Relaxed structures: Pm-3m KHgF3(110) on F-43m InAs(110)

1 cell of KHgF3(110) on 1 of InAs(110), with [001] along [1-10]; the film is strained by −4.6% and −4.6% in the plane and +6.0% along its normal. The learned potential PET-MAD placed the film on the substrate, for up to three pairs of terminations. DFT then relaxed up to 6 Å on each side of the interface, with the rest of the substrate held and the rest of the film rigid, and the same atoms of each slab alone.

The interface (11 As, 21 F, 7 Hg, 11 In and 7 K atoms), relaxed in r2SCAN+rVV10:
57
Lattice="4.3047 0 0 0 6.0877 0 0 0 60.48" pbc="T T F"
As 2.158 1.722 7.521
In 0.003 0.433 8.253
In 2.162 3.034 9.832
As 0.009 4.554 9.955
As 2.156 1.553 12.048
In 0.003 0.021 12.107
In 2.152 3.044 14.224
As 0 4.566 14.224
In 0 0 16.376
As 2.152 1.522 16.376
In 2.152 3.044 18.529
As 0 4.566 18.529
In 0 0 20.681
As 2.152 1.522 20.681
In 2.152 3.044 22.833
As 0 4.566 22.833
In 4.288 0.031 24.942
As 2.135 1.548 25.02
As 4.275 4.56 27.052
In 2.122 3.061 27.209
In 4.266 0.064 29.103
As 2.113 1.533 29.381
F 4.251 4.688 30.518
Hg 2.093 2.704 31.577
F 4.248 2.223 32.494
K 4.233 5.74 32.794
F 2.082 4.227 33.094
F 2.097 0.932 34.02
K 4.261 2.137 35.263
F 4.223 4.707 35.255
Hg 2.073 5.217 35.306
F 2.04 0.678 36.97
F 2.04 3.722 36.97
Hg 2.04 2.2 38.66
F 4.192 2.2 38.66
K 4.192 5.244 38.66
F 2.04 0.678 40.35
F 2.04 3.722 40.35
K 4.192 2.2 42.04
Hg 2.04 5.244 42.04
F 4.192 5.244 42.04
F 2.04 0.678 43.73
F 2.04 3.722 43.73
Hg 2.04 2.2 45.42
F 4.192 2.2 45.42
K 4.192 5.244 45.42
F 2.04 0.678 47.109
F 2.04 3.722 47.109
K 4.181 2.171 48.35
F 4.193 5.58 48.662
Hg 2.04 5.165 48.89
F 2.024 3.062 49.84
F 2.049 0.128 50.918
Hg 2.05 2.051 52.002
K 4.202 5.032 52.074
F 4.202 1.489 52.448
F 2.048 3.949 52.928

The strained slab of Pm-3m KHgF3(110) alone (21 F, 7 Hg and 7 K atoms), relaxed in r2SCAN+rVV10:
35
Lattice="4.3047 0 0 0 6.0877 0 0 0 34.56" pbc="T T F"
F 2.352 4.487 6.541
F 0.099 1.967 6.843
K 0.178 5.559 7.349
Hg 2.257 2.55 7.369
F 2.346 0.807 8.708
F 1.035 3.664 9.118
Hg 2.047 5.214 10.333
F 4.153 5.585 10.8
K 4.164 2.127 10.906
F 2.026 0.675 12.07
F 2.026 3.719 12.07
Hg 2.026 2.197 13.76
F 4.178 2.197 13.76
K 4.178 5.241 13.76
F 2.026 0.675 15.45
F 2.026 3.719 15.45
K 4.178 2.197 17.14
Hg 2.026 5.241 17.14
F 4.178 5.241 17.14
F 2.026 0.675 18.829
F 2.026 3.719 18.829
Hg 2.026 2.197 20.519
F 4.178 2.197 20.519
K 4.178 5.241 20.519
F 2.026 0.675 22.209
F 2.026 3.719 22.209
K 4.167 2.168 23.45
F 4.179 5.577 23.761
Hg 2.026 5.162 23.989
F 2.01 3.059 24.94
F 2.034 0.125 26.018
Hg 2.035 2.048 27.102
K 4.188 5.029 27.174
F 4.188 1.486 27.548
F 2.034 3.946 28.027
